Relaxed structures from a DFT study of one Al atom on free-standing monolayer 1T-PtSe2 with one Pt vacancy

They can include metastable forms and reference structures, such as a clean host or a free molecule. Learned potentials proposed many of the starting structures, and made any amorphous part.

A slab (PtSe2), relaxed in r2SCAN+rVV10:
3
Lattice="3.6842 0 0 -1.8421 3.1906 0 0 0 17" pbc="T T F"
Se 0 0 7.175
Pt 0 2.127 8.5
Se 1.842 1.064 9.825

A slab (Pt15Se32), relaxed in r2SCAN+rVV10:
47
Lattice="14.737 0 0 -7.3685 12.7626 0 0 0 17" pbc="T T F"
Se 2.124 1.228 6.943
Se -0.013 4.243 7.147
Se -3.701 10.629 7.146
Se 5.522 1.07 7.154
Se 9.238 1.062 7.191
Se 12.861 1.067 7.191
Se 3.688 4.247 7.154
Se 11.052 4.241 7.181
Se 7.372 4.256 7.193
Se -1.846 7.442 7.165
Se 9.199 7.449 7.181
Se 1.852 7.45 7.173
Se 5.54 7.47 7.191
Se 0.01 10.641 7.173
Se 3.71 10.649 7.199
Se 7.355 10.612 7.198
Pt 3.635 0.003 8.453
Pt 7.368 0 8.501
Pt 1.82 3.146 8.455
Pt -1.831 3.172 8.501
Pt 5.517 3.185 8.497
Pt 9.217 3.187 8.52
Pt -3.684 6.381 8.501
Pt 0 6.374 8.482
Pt 3.685 6.382 8.501
Pt 7.369 6.388 8.52
Pt -5.536 9.589 8.5
Pt -1.848 9.575 8.482
Pt 1.852 9.577 8.505
Pt 5.548 9.616 8.548
Pt 3.734 12.759 8.546
Se 3.659 2.111 9.803
Se 7.359 2.121 9.829
Se 0.014 2.157 9.81
Se -1.83 5.312 9.82
Se 1.829 5.293 9.811
Se 5.517 5.312 9.829
Se 9.216 5.32 9.837
Se -3.683 8.521 9.82
Se -0.003 8.506 9.809
Se 3.681 8.515 9.849
Se -5.501 11.699 9.802
Se -1.872 11.699 9.81
Se 1.847 11.693 9.848
Se 11.07 2.133 9.854
Se 7.383 8.52 9.855
Se 5.247 11.538 10.057

A slab (Pt15Se32, net moment 2 μB), relaxed in r2SCAN+rVV10:
47
Lattice="14.737 0 0 -7.3685 12.7626 0 0 0 17" pbc="T T F"
Se 12.744 1.118 7.045
Se 7.336 10.485 7.044
Se 5.512 1.082 7.143
Se 9.225 1.076 7.138
Se 3.689 4.24 7.143
Se 0.017 4.251 7.129
Se 11.061 4.262 7.144
Se -1.841 7.45 7.136
Se 1.852 7.452 7.134
Se 5.54 7.458 7.138
Se 9.217 7.455 7.144
Se 0.007 10.647 7.134
Se 3.7 10.649 7.137
Se -3.683 10.659 7.13
Se 1.784 1.035 7.246
Se 7.376 4.263 7.156
Pt -1.824 3.163 8.443
Pt -5.545 9.609 8.443
Pt 3.677 0.007 8.485
Pt 7.371 0.009 8.463
Pt 11.095 0.001 8.475
Pt 1.84 3.189 8.485
Pt 5.533 3.199 8.481
Pt 9.225 3.196 8.475
Pt -3.677 6.39 8.471
Pt 0.006 6.385 8.455
Pt 3.689 6.387 8.463
Pt 7.376 6.398 8.475
Pt -1.841 9.583 8.455
Pt 1.853 9.583 8.459
Pt 5.545 9.615 8.476
Se -0.006 2.103 9.741
Se -5.554 11.713 9.742
Se 3.691 2.136 9.815
Se 7.379 2.13 9.797
Se 11.077 2.129 9.796
Se -1.821 5.307 9.788
Se 1.842 5.328 9.792
Se 5.53 5.333 9.797
Se 9.22 5.328 9.799
Se -3.688 8.539 9.788
Se 0.004 8.516 9.778
Se 3.688 8.516 9.792
Se 7.378 8.535 9.796
Se -1.837 11.701 9.792
Se 1.847 11.706 9.792
Se 5.289 11.567 9.956

A slab (Pt15Se32), relaxed in r2SCAN+rVV10:
47
Lattice="14.737 0 0 -7.3685 12.7626 0 0 0 17" pbc="T T F"
Se 7.364 10.312 6.943
Se -3.692 10.655 7.146
Se 3.682 10.655 7.146
Se 1.856 1.091 7.193
Se 5.512 1.074 7.18
Se 9.216 1.074 7.18
Se 12.873 1.091 7.193
Se -0.005 4.226 7.198
Se 3.665 4.232 7.19
Se 11.063 4.232 7.19
Se 7.364 4.253 7.192
Se -1.847 7.436 7.172
Se 1.838 7.436 7.172
Se 5.529 7.448 7.153
Se 9.198 7.448 7.153
Se -0.005 10.643 7.164
Pt 3.66 0.002 8.5
Pt 7.364 0.002 8.5
Pt 11.068 0.002 8.5
Pt -1.819 3.151 8.546
Pt 1.81 3.151 8.546
Pt 5.516 3.189 8.519
Pt 9.212 3.19 8.519
Pt -0.005 6.372 8.504
Pt 3.68 6.383 8.5
Pt 7.364 6.395 8.496
Pt 11.048 6.384 8.5
Pt -1.853 9.578 8.481
Pt 1.844 9.577 8.481
Pt 5.549 9.616 8.453
Pt 9.178 9.616 8.454
Se 7.364 2.124 9.836
Se -1.839 5.319 9.847
Se 1.83 5.319 9.847
Se 5.522 5.331 9.828
Se 9.206 5.331 9.828
Se -3.703 8.535 9.81
Se -0.004 8.514 9.808
Se 3.694 8.535 9.81
Se 7.364 8.541 9.802
Se -5.513 11.676 9.807
Se -1.857 11.694 9.819
Se 1.848 11.693 9.819
Se 5.504 11.676 9.806
Se 3.677 2.112 9.854
Se 11.051 2.112 9.854
Se -0.004 2.455 10.057

A slab (Pt15Se32), relaxed in r2SCAN+rVV10:
47
Lattice="14.737 0 0 -7.3685 12.7626 0 0 0 17" pbc="T T F"
Se 7.526 10.352 6.874
Se 3.558 10.665 7.031
Se 9.054 1.104 7.135
Se 1.831 7.474 7.148
Se 5.556 7.501 7.122
Se 11.125 4.121 7.204
Se 0.051 4.241 7.184
Se 3.721 4.337 7.204
Se 7.368 4.266 7.184
Se -1.853 7.443 7.183
Se 9.265 7.403 7.153
Se -0.091 10.665 7.174
Se 12.934 0.759 7.324
Se 5.345 1.1 7.269
Se -3.73 10.727 7.277
Se 1.49 1.027 7.776
Pt 5.562 9.701 8.274
Pt 3.492 12.759 8.419
Pt 7.252 0.015 8.524
Pt 12.987 3.026 8.5
Pt 5.523 3.245 8.547
Pt 9.196 3.189 8.513
Pt 11.093 6.307 8.5
Pt 0.004 6.39 8.487
Pt 7.375 6.422 8.469
Pt 3.725 6.487 8.476
Pt 9.234 9.526 8.5
Pt -1.886 9.584 8.532
Pt 1.792 9.599 8.453
Pt 1.936 3.353 8.581
Pt 3.549 0.031 8.726
Se 5.73 11.984 9.224
Se 0.239 1.939 9.676
Se 7.308 8.591 9.723
Se 3.738 8.681 9.732
Se 11.034 2.074 9.816
Se -1.768 5.186 9.796
Se 9.213 5.323 9.818
Se 5.542 5.408 9.827
Se -3.681 8.437 9.847
Se -0.015 8.511 9.816
Se 1.748 11.706 9.796
Se 7.344 2.149 9.852
Se 1.881 5.471 9.865
Se -1.911 11.698 9.879
Se 3.717 2.248 9.969
Se -5.365 11.418 10.126

A slab (Pt15Se32), relaxed in r2SCAN+rVV10:
47
Lattice="14.737 0 0 -7.3685 12.7626 0 0 0 17" pbc="T T F"
Se 1.978 1.135 7.067
Se 12.746 1.135 7.068
Se 7.361 10.46 7.068
Se 5.504 1.055 7.174
Se 9.219 1.055 7.175
Se -0.007 4.221 7.163
Se 3.672 4.229 7.174
Se 7.362 4.243 7.195
Se 11.052 4.228 7.174
Se -1.854 7.431 7.17
Se 1.84 7.431 7.171
Se 5.529 7.446 7.175
Se 9.194 7.446 7.174
Se -3.711 10.636 7.163
Se -0.007 10.63 7.171
Se 3.696 10.636 7.164
Pt 1.809 3.134 8.5
Pt 12.914 3.134 8.5
Pt 5.51 3.174 8.512
Pt 9.213 3.174 8.511
Pt -0.007 6.359 8.489
Pt 3.677 6.37 8.5
Pt 7.361 6.381 8.512
Pt 11.046 6.37 8.5
Pt -1.859 9.566 8.489
Pt 1.845 9.566 8.49
Pt 5.546 9.606 8.5
Pt 9.177 9.606 8.5
Pt -3.744 12.752 8.5
Pt -0.007 12.751 8.5
Pt 3.73 12.752 8.5
Se 3.658 2.105 9.837
Se 7.362 2.111 9.83
Se 11.065 2.105 9.837
Se -1.839 5.294 9.826
Se 1.825 5.294 9.826
Se 5.515 5.309 9.83
Se 9.208 5.309 9.83
Se -3.697 8.512 9.826
Se -0.007 8.497 9.806
Se 3.683 8.512 9.827
Se 7.362 8.52 9.837
Se -1.865 11.685 9.826
Se 1.851 11.686 9.827
Se -0.007 2.281 9.933
Se -5.39 11.605 9.932
Se 5.377 11.606 9.933

A slab (Pt15Se32), relaxed in r2SCAN+rVV10:
47
Lattice="14.737 0 0 -7.3685 12.7626 0 0 0 17" pbc="T T F"
Se 7.37 10.301 6.672
Se 9.239 7.45 7.116
Se 5.501 7.45 7.116
Se 0.002 10.644 7.136
Se -3.587 10.692 7.062
Se 3.591 10.692 7.062
Se 5.57 1.12 7.181
Se 9.171 1.12 7.181
Se 7.37 4.281 7.196
Se -1.822 7.399 7.174
Se 1.825 7.399 7.174
Se 3.627 4.176 7.262
Se 11.113 4.176 7.262
Se 0.002 4.109 7.37
Se 1.663 0.841 7.6
Se 13.077 0.841 7.6
Pt -5.546 9.679 8.26
Pt 5.549 9.68 8.261
Pt -1.828 9.566 8.449
Pt 1.831 9.566 8.449
Pt 3.815 0.007 8.5
Pt 7.37 0.008 8.5
Pt 10.926 0.008 8.5
Pt 0.002 6.336 8.54
Pt -3.683 6.389 8.5
Pt 3.686 6.389 8.5
Pt 7.37 6.442 8.459
Pt 5.541 3.212 8.551
Pt 9.2 3.212 8.551
Pt 1.823 3.098 8.739
Pt 12.918 3.098 8.739
Se -5.705 11.936 9.399
Se 5.708 11.936 9.4
Se 7.371 8.668 9.63
Se -3.741 8.601 9.737
Se 3.745 8.601 9.738
Se 5.547 5.379 9.826
Se 9.194 5.379 9.826
Se 0.002 8.496 9.803
Se -1.799 11.657 9.819
Se 1.802 11.657 9.819
Se 3.781 2.085 9.938
Se 7.37 2.133 9.864
Se 10.96 2.086 9.938
Se -1.868 5.327 9.884
Se 1.871 5.327 9.884
Se 0.001 2.477 10.328

A slab (Pt15Se32), relaxed in r2SCAN+rVV10:
47
Lattice="14.737 0 0 -7.3685 12.7626 0 0 0 17" pbc="T T F"
Se 1.949 1.102 7.089
Se 12.774 1.102 7.089
Se 5.503 1.032 7.207
Se 9.221 1.032 7.207
Se -0.007 4.233 7.161
Se 3.677 4.231 7.202
Se 7.362 4.237 7.211
Se 11.047 4.231 7.202
Se -1.862 7.426 7.176
Se 1.848 7.426 7.176
Se 5.546 7.477 7.25
Se 9.177 7.477 7.25
Se -3.76 10.61 7.202
Se -0.007 10.617 7.188
Se 3.746 10.61 7.202
Se 7.362 12.573 8.398
Pt 1.829 3.155 8.498
Pt 5.518 3.167 8.53
Pt 9.206 3.167 8.53
Pt 12.895 3.155 8.498
Pt -0.007 6.364 8.489
Pt 3.678 6.361 8.525
Pt 11.046 6.361 8.525
Pt -1.877 9.554 8.497
Pt 1.863 9.554 8.497
Pt -3.704 12.739 8.522
Pt -0.007 12.736 8.527
Pt 3.69 12.739 8.522
Pt 7.362 6.365 8.561
Pt 5.537 9.539 8.609
Pt 9.186 9.539 8.609
Se -0.007 2.037 9.758
Se 3.668 2.107 9.85
Se 11.056 2.107 9.85
Se -1.826 5.281 9.828
Se 1.813 5.281 9.828
Se -0.007 8.482 9.827
Se -1.877 11.667 9.842
Se 1.864 11.667 9.842
Se 7.362 2.101 9.853
Se 5.511 5.292 9.864
Se 9.213 5.292 9.864
Se -3.622 8.462 9.88
Se 3.608 8.462 9.88
Se 7.362 8.498 9.89
Se -5.488 11.63 9.911
Se 5.475 11.63 9.911

A slab (Pt15Se32), relaxed in r2SCAN+rVV10:
47
Lattice="14.737 0 0 -7.3685 12.7626 0 0 0 17" pbc="T T F"
Se 2.145 1.245 6.671
Se 5.548 1.052 7.116
Se -0.084 4.322 7.062
Se 3.679 4.289 7.116
Se -1.837 7.455 7.136
Se -3.673 10.539 7.062
Se 7.358 4.255 7.196
Se 10.996 4.276 7.181
Se 9.195 7.395 7.181
Se 1.886 7.499 7.174
Se 0.062 10.657 7.174
Se 9.321 1.066 7.262
Se 5.577 7.549 7.262
Se 3.823 10.723 7.37
Se 13.191 1.033 7.601
Se 7.483 10.917 7.6
Pt 1.772 3.133 8.26
Pt -3.775 12.741 8.26
Pt 0.012 6.41 8.449
Pt -1.817 9.579 8.449
Pt 7.375 0.011 8.5
Pt 5.487 3.175 8.459
Pt -1.9 3.313 8.5
Pt -3.678 6.392 8.5
Pt 3.69 6.392 8.5
Pt -5.456 9.471 8.5
Pt 1.894 9.609 8.54
Pt 9.199 3.205 8.551
Pt 7.369 6.374 8.551
Pt 11.156 0.043 8.74
Pt 5.609 9.651 8.739
Se -0.102 1.866 9.399
Se -5.81 11.752 9.399
Se 3.558 2.061 9.629
Se 1.804 5.235 9.737
Se -1.939 11.718 9.737
Se 7.319 2.127 9.826
Se 5.495 5.285 9.826
Se -1.814 5.389 9.819
Se -3.614 8.508 9.819
Se 0.023 8.529 9.803
Se 11.054 2.245 9.938
Se 9.218 5.329 9.864
Se 3.702 8.494 9.884
Se 7.465 8.461 9.938
Se 1.833 11.732 9.884
Se 5.236 11.538 10.329

A slab (Pt15Se32), relaxed in r2SCAN+rVV10:
47
Lattice="14.737 0 0 -7.3685 12.7626 0 0 0 17" pbc="T T F"
Se 12.593 1.237 6.673
Se 9.189 1.044 7.117
Se 0.083 4.315 7.063
Se 11.059 4.282 7.117
Se 1.836 7.447 7.136
Se 3.673 10.532 7.062
Se 7.379 4.247 7.197
Se 3.741 4.269 7.181
Se 5.542 7.387 7.181
Se -1.886 7.491 7.174
Se -0.063 10.649 7.174
Se 5.416 1.059 7.262
Se 9.16 7.542 7.262
Se -3.824 10.715 7.37
Se 1.546 1.026 7.6
Se 7.252 10.912 7.601
Pt -1.772 3.125 8.262
Pt 3.775 12.734 8.262
Pt -0.012 6.402 8.449
Pt 1.817 9.571 8.449
Pt 7.362 0.003 8.5
Pt 9.25 3.167 8.46
Pt 1.9 3.305 8.501
Pt 3.678 6.385 8.5
Pt 11.046 6.385 8.5
Pt 5.455 9.464 8.5
Pt -1.895 9.602 8.541
Pt 5.538 3.198 8.551
Pt 7.368 6.366 8.551
Pt 3.58 0.035 8.738
Pt 9.127 9.644 8.739
Se 0.103 1.859 9.402
Se 5.809 11.743 9.402
Se 11.179 2.054 9.631
Se -1.804 5.227 9.738
Se 1.938 11.71 9.738
Se 7.418 2.12 9.826
Se 9.241 5.278 9.826
Se 1.814 5.382 9.819
Se -0.024 8.521 9.803
Se 3.614 8.5 9.819
Se 3.683 2.237 9.938
Se 5.519 5.322 9.864
Se -3.703 8.487 9.884
Se 7.272 8.454 9.938
Se -1.834 11.725 9.884
Se -5.239 11.533 10.327

A slab (AlPt15Se32, net moment 1 μB), relaxed in r2SCAN+rVV10:
48
Lattice="14.737 0 0 -7.3685 12.7626 0 0 0 17" pbc="T T F"
Se 5.499 1.009 6.442
Se 1.89 1.127 6.397
Se 12.804 1.153 6.359
Se 3.661 4.183 6.443
Se 7.364 4.183 6.431
Se -1.857 7.397 6.441
Se 1.869 7.42 6.376
Se 5.555 7.414 6.39
Se -3.74 10.577 6.428
Se -0.007 10.603 6.418
Se 3.73 10.571 6.361
Se 9.231 1.034 6.451
Se -0.012 4.2 6.498
Se 11.062 4.2 6.476
Se 9.218 7.404 6.455
Se 7.365 12.455 7.394
Pt 3.697 6.349 7.721
Pt 7.368 6.324 7.747
Pt 0.033 6.369 7.741
Pt -1.864 9.539 7.746
Pt 1.869 9.537 7.713
Pt -3.725 12.717 7.748
Pt 3.723 12.703 7.717
Pt 5.511 3.135 7.764
Pt 1.832 3.182 7.839
Pt 9.201 3.156 7.795
Pt 12.888 3.153 7.835
Pt 11.033 6.348 7.798
Pt 5.512 9.487 7.759
Pt 9.198 9.482 7.782
Pt -0.003 12.719 7.76
Se 7.351 8.46 9.049
Se 1.89 11.646 9.044
Se 5.509 11.565 9.042
Se 3.683 2.073 9.116
Se 7.351 2.08 9.093
Se 1.867 5.336 9.093
Se 5.517 5.281 9.066
Se 9.185 5.287 9.116
Se 0.025 8.491 9.063
Se 3.66 8.456 9.055
Se -5.537 11.579 9.054
Se -1.886 11.659 9.064
Se 11.023 2.04 9.169
Se -1.808 5.342 9.154
Se -3.589 8.437 9.153
Se 0.008 2.244 9.371
Al -1.815 3.278 10.641

A slab (AlPt15Se32, net moment 1 μB), relaxed in r2SCAN+rVV10:
48
Lattice="14.737 0 0 -7.3685 12.7626 0 0 0 17" pbc="T T F"
Se 1.857 1.059 6.338
Se 5.539 1.013 6.407
Se 12.793 1.087 6.38
Se -0.004 4.237 6.393
Se 3.684 4.211 6.372
Se 7.374 4.211 6.416
Se 11.04 4.196 6.43
Se -1.858 7.41 6.404
Se 1.841 7.395 6.394
Se 9.182 7.438 6.439
Se -3.736 10.581 6.391
Se 0.005 10.608 6.418
Se 9.254 1.006 6.461
Se 5.541 7.455 6.463
Se 3.761 10.597 6.482
Se 7.445 12.57 7.51
Pt 5.522 3.147 7.724
Pt 1.829 3.157 7.718
Pt 3.669 6.33 7.736
Pt 11.047 6.342 7.744
Pt -0.008 6.352 7.727
Pt -1.871 9.536 7.722
Pt 1.867 9.511 7.731
Pt -3.702 12.723 7.701
Pt 9.194 3.146 7.77
Pt -1.816 3.172 7.754
Pt 7.364 6.34 7.759
Pt 9.22 9.505 7.798
Pt -0.013 12.73 7.766
Pt 3.711 12.724 7.808
Pt 5.509 9.469 7.869
Se 3.67 2.089 9.039
Se 1.821 5.256 9.046
Se -1.9 11.665 9.042
Se 7.338 2.095 9.088
Se -1.831 5.292 9.062
Se 5.507 5.265 9.06
Se 9.205 5.28 9.075
Se -3.615 8.439 9.101
Se -0.008 8.466 9.059
Se 7.385 8.463 9.089
Se -5.459 11.595 9.084
Se 1.832 11.619 9.114
Se 11.072 2.146 9.156
Se 0.012 2.275 9.167
Se 3.539 8.362 9.157
Se 5.479 11.554 9.262
Al 3.687 12.692 10.662

A slab (AlPt15Se32, net moment 1 μB), relaxed in r2SCAN+rVV10:
48
Lattice="14.737 0 0 -7.3685 12.7626 0 0 0 17" pbc="T T F"
Se 7.372 12.643 6.817
Se 2.102 1.152 7.084
Se 12.642 1.152 7.083
Se 0.004 4.221 7.242
Se 5.513 1 7.312
Se 9.232 1 7.312
Se 3.745 4.226 7.263
Se 7.372 4.214 7.344
Se 10.999 4.226 7.263
Se -1.849 7.4 7.327
Se 1.857 7.4 7.327
Se 0.004 10.586 7.3
Se 5.57 7.468 7.432
Se 9.175 7.469 7.432
Se -3.787 10.531 7.391
Se 3.794 10.531 7.39
Pt 1.839 3.132 8.551
Pt 5.527 3.134 8.646
Pt 9.217 3.134 8.646
Pt 12.905 3.132 8.551
Pt 0.004 6.321 8.624
Pt -3.72 12.706 8.634
Pt 0.004 12.7 8.645
Pt 3.727 12.706 8.634
Pt 3.678 6.323 8.668
Pt 7.372 6.317 8.723
Pt 11.067 6.323 8.668
Pt -1.851 9.513 8.654
Pt 1.859 9.513 8.654
Pt 5.554 9.5 8.83
Pt 9.19 9.5 8.83
Al 7.372 11.264 8.84
Se 3.654 2.085 9.94
Se 11.09 2.085 9.94
Se -1.816 5.197 9.921
Se 1.824 5.197 9.921
Se -1.873 11.664 9.945
Se 1.88 11.664 9.944
Se 7.372 2.065 9.98
Se 0.004 2.237 9.961
Se 5.508 5.238 9.997
Se 9.237 5.238 9.997
Se 0.004 8.446 9.962
Se -3.474 8.333 10.122
Se 3.482 8.333 10.122
Se 7.372 8.398 10.132
Se -5.396 11.632 10.183
Se 5.403 11.632 10.182

A slab (AlPt15Se32, net moment 1 μB), relaxed in r2SCAN+rVV10:
48
Lattice="14.737 0 0 -7.3685 12.7626 0 0 0 17" pbc="T T F"
Se 1.883 1.08 7.112
Se 12.868 1.075 7.135
Se 7.373 10.58 7.102
Se 5.517 1.06 7.168
Se 9.224 1.063 7.176
Se -0.004 4.235 7.184
Se 3.672 4.239 7.171
Se 11.061 4.234 7.177
Se 7.368 4.253 7.174
Se -1.842 7.437 7.173
Se 1.843 7.441 7.175
Se 9.21 7.45 7.164
Se 5.529 7.458 7.167
Se -3.681 10.635 7.162
Se 0.003 10.638 7.172
Se 3.692 10.646 7.175
Al 0.002 0.005 8.498
Pt 7.365 0.001 8.499
Pt 11.064 0.004 8.511
Pt 1.83 3.173 8.506
Pt 5.518 3.188 8.499
Pt 9.209 3.191 8.507
Pt 12.897 3.174 8.518
Pt -0.002 6.374 8.503
Pt 3.682 6.383 8.5
Pt 7.366 6.392 8.496
Pt 11.051 6.382 8.499
Pt -5.532 9.589 8.482
Pt -1.844 9.573 8.494
Pt 1.845 9.578 8.499
Pt 5.535 9.595 8.494
Pt -3.701 12.761 8.488
Se 3.673 2.12 9.823
Se 7.359 2.127 9.827
Se 11.046 2.13 9.838
Se -1.845 5.313 9.835
Se 1.833 5.308 9.833
Se 5.521 5.325 9.823
Se 9.206 5.329 9.826
Se -3.697 8.528 9.822
Se -0.002 8.512 9.826
Se 3.69 8.528 9.828
Se 7.368 8.53 9.816
Se -1.864 11.702 9.824
Se 1.844 11.705 9.831
Se -0.008 2.182 9.898
Se -5.505 11.689 9.865
Se 5.481 11.686 9.885

A slab (AlPt15Se32, net moment 1 μB), relaxed in r2SCAN+rVV10:
48
Lattice="14.737 0 0 -7.3685 12.7626 0 0 0 17" pbc="T T F"
Se 5.512 1.024 7.109
Se 9.221 1.023 7.109
Se 1.921 1.103 7.054
Se 12.811 1.103 7.055
Se -0.002 4.228 7.143
Se 3.675 4.189 7.11
Se 7.366 4.202 7.11
Se 11.057 4.189 7.109
Se -1.833 7.398 7.145
Se 1.829 7.398 7.145
Se 5.489 7.383 7.103
Se 9.244 7.382 7.102
Se -3.644 10.584 7.099
Se -0.002 10.602 7.105
Se 3.64 10.583 7.1
Al 7.366 10.484 7.548
Pt 5.525 3.145 8.442
Pt 9.208 3.145 8.442
Pt 7.366 6.334 8.414
Pt -5.445 9.492 8.407
Pt 5.441 9.492 8.408
Pt -3.68 12.72 8.43
Pt -0.002 12.722 8.439
Pt 3.675 12.72 8.43
Se 7.366 12.76 8.384
Pt 1.834 3.166 8.477
Pt 12.898 3.167 8.477
Pt -0.002 6.344 8.483
Pt 3.669 6.321 8.453
Pt 11.064 6.321 8.453
Pt -1.825 9.523 8.46
Pt 1.821 9.523 8.46
Se 7.367 8.48 9.706
Se 3.687 2.081 9.781
Se 7.366 2.084 9.769
Se 11.046 2.081 9.781
Se -1.846 5.269 9.8
Se 1.842 5.269 9.8
Se 5.531 5.276 9.759
Se 9.202 5.276 9.759
Se -0.002 8.476 9.794
Se -5.418 11.557 9.808
Se 5.414 11.558 9.808
Se -1.86 11.664 9.76
Se 1.856 11.664 9.76
Se -0.002 2.37 9.946
Se -3.537 8.375 9.892
Se 3.532 8.375 9.893

A slab (AlPt15Se32, net moment 1 μB), relaxed in r2SCAN+rVV10:
48
Lattice="14.737 0 0 -7.3685 12.7626 0 0 0 17" pbc="T T F"
Se -1.838 7.4 6.843
Se 1.836 7.4 6.845
Se 5.481 1.031 6.893
Se 9.257 1.029 6.893
Se -0.001 4.13 6.913
Se 3.649 4.144 6.885
Se 11.087 4.143 6.883
Se 7.368 4.249 6.893
Se 5.571 7.544 6.912
Se 9.161 7.547 6.91
Se -3.729 10.62 6.937
Se -0.001 10.591 6.864
Se 3.726 10.617 6.94
Se 1.813 0.845 6.987
Se 12.928 0.839 6.989
Al 7.376 11.996 7.823
Pt 3.699 6.35 8.148
Pt 11.034 6.35 8.145
Pt 5.524 3.16 8.219
Pt 9.213 3.159 8.218
Pt -0.002 6.315 8.175
Pt 7.368 6.403 8.228
Pt -1.848 9.516 8.195
Pt 1.843 9.516 8.197
Pt 0 12.726 8.18
Pt 1.82 3.087 8.277
Pt 12.916 3.086 8.276
Pt 5.587 9.651 8.299
Pt 9.142 9.658 8.294
Pt -3.641 12.697 8.318
Pt 3.642 12.694 8.32
Se 7.368 2.093 9.525
Se -1.881 5.28 9.478
Se 1.876 5.279 9.481
Se 5.524 5.307 9.514
Se 9.212 5.307 9.513
Se -0.003 8.431 9.505
Se -1.774 11.634 9.549
Se 3.708 2.09 9.594
Se 11.028 2.089 9.594
Se -3.6 8.392 9.557
Se 3.593 8.391 9.561
Se 7.367 8.536 9.584
Se 1.773 11.634 9.55
Se -0.001 2.458 9.878
Se -5.045 11.425 9.937
Se 5.044 11.423 9.94
Se 7.368 12.751 10.157

A slab (AlPt15Se32, net moment 1 μB), relaxed in r2SCAN+rVV10:
48
Lattice="14.737 0 0 -7.3685 12.7626 0 0 0 17" pbc="T T F"
Se 12.756 0.996 6.863
Se 11.058 4.154 7.04
Se 5.531 7.412 7.033
Se 3.585 10.559 7.023
Se 5.473 1.006 7.142
Se 9.186 0.999 7.085
Se 0.023 4.225 7.135
Se 3.689 4.169 7.084
Se 7.358 4.184 7.076
Se -1.838 7.4 7.088
Se 1.812 7.405 7.111
Se 9.187 7.44 7.062
Se -3.697 10.596 7.139
Se -0.027 10.588 7.107
Se 1.878 1.08 7.218
Al 6.239 11.547 7.478
Pt 5.528 3.143 8.438
Pt 9.208 3.131 8.398
Pt 3.679 6.337 8.387
Pt 7.36 6.331 8.374
Pt 11.056 6.306 8.373
Pt -1.853 9.509 8.449
Pt 1.81 9.514 8.447
Pt 5.453 9.485 8.365
Pt -0.017 12.712 8.436
Pt 3.629 12.699 8.393
Pt -1.825 3.166 8.451
Pt 1.851 3.233 8.528
Pt -0.011 6.354 8.453
Pt 9.239 9.475 8.451
Pt -3.658 12.711 8.517
Se 0.303 0.065 8.83
Se 7.333 8.488 9.641
Se 11.059 2.057 9.719
Se -1.851 5.258 9.74
Se 5.524 5.288 9.717
Se 9.207 5.268 9.696
Se 3.704 2.118 9.837
Se 7.377 2.084 9.76
Se 1.845 5.337 9.789
Se -3.542 8.327 9.833
Se 3.576 8.371 9.82
Se -0.022 8.462 9.787
Se -1.837 11.629 9.793
Se 1.841 11.66 9.753
Se -5.396 11.469 9.895
Se 5.284 11.49 9.91
Se -0.028 2.788 10.137

A slab (Pt15Se32), relaxed in r2SCAN+rVV10:
47
Lattice="14.737 0 0 -7.3685 12.7626 0 0 0 17" pbc="T T F"
Se 2.002 1.146 6.832
Se 12.733 1.146 6.831
Se 5.487 1.017 6.909
Se 9.248 1.017 6.909
Se -0.001 4.21 6.907
Se 3.66 4.206 6.918
Se 7.367 4.21 6.908
Se 11.075 4.206 6.918
Se -1.857 7.409 6.855
Se 1.855 7.409 6.855
Se 5.556 7.461 6.939
Se 9.179 7.461 6.939
Se -3.772 10.605 6.891
Se -0.001 10.617 6.856
Se 3.77 10.605 6.891
Pt 5.516 3.149 8.228
Pt 9.219 3.149 8.228
Pt 7.367 6.341 8.249
Pt -0.001 6.367 8.19
Pt 3.69 6.355 8.21
Pt 11.045 6.355 8.21
Pt -1.869 9.547 8.166
Pt 1.866 9.547 8.166
Pt -3.717 12.729 8.245
Pt -0.001 12.733 8.202
Pt 3.715 12.729 8.245
Pt 1.834 3.161 8.269
Pt 12.901 3.161 8.269
Pt 5.553 9.507 8.313
Pt 9.181 9.507 8.313
Se 7.367 2.084 9.54
Se -0.001 8.495 9.498
Se -1.841 11.633 9.546
Se 1.839 11.633 9.546
Se 3.685 2.09 9.576
Se 11.05 2.09 9.576
Se -1.832 5.337 9.558
Se 1.83 5.337 9.558
Se 5.515 5.278 9.554
Se 9.22 5.278 9.554
Se -3.59 8.459 9.576
Se 3.588 8.459 9.576
Se 7.367 8.462 9.595
Se -0.001 2.45 9.746
Se -5.283 11.502 9.687
Se 5.281 11.502 9.687
Se -0.001 0.015 10.169
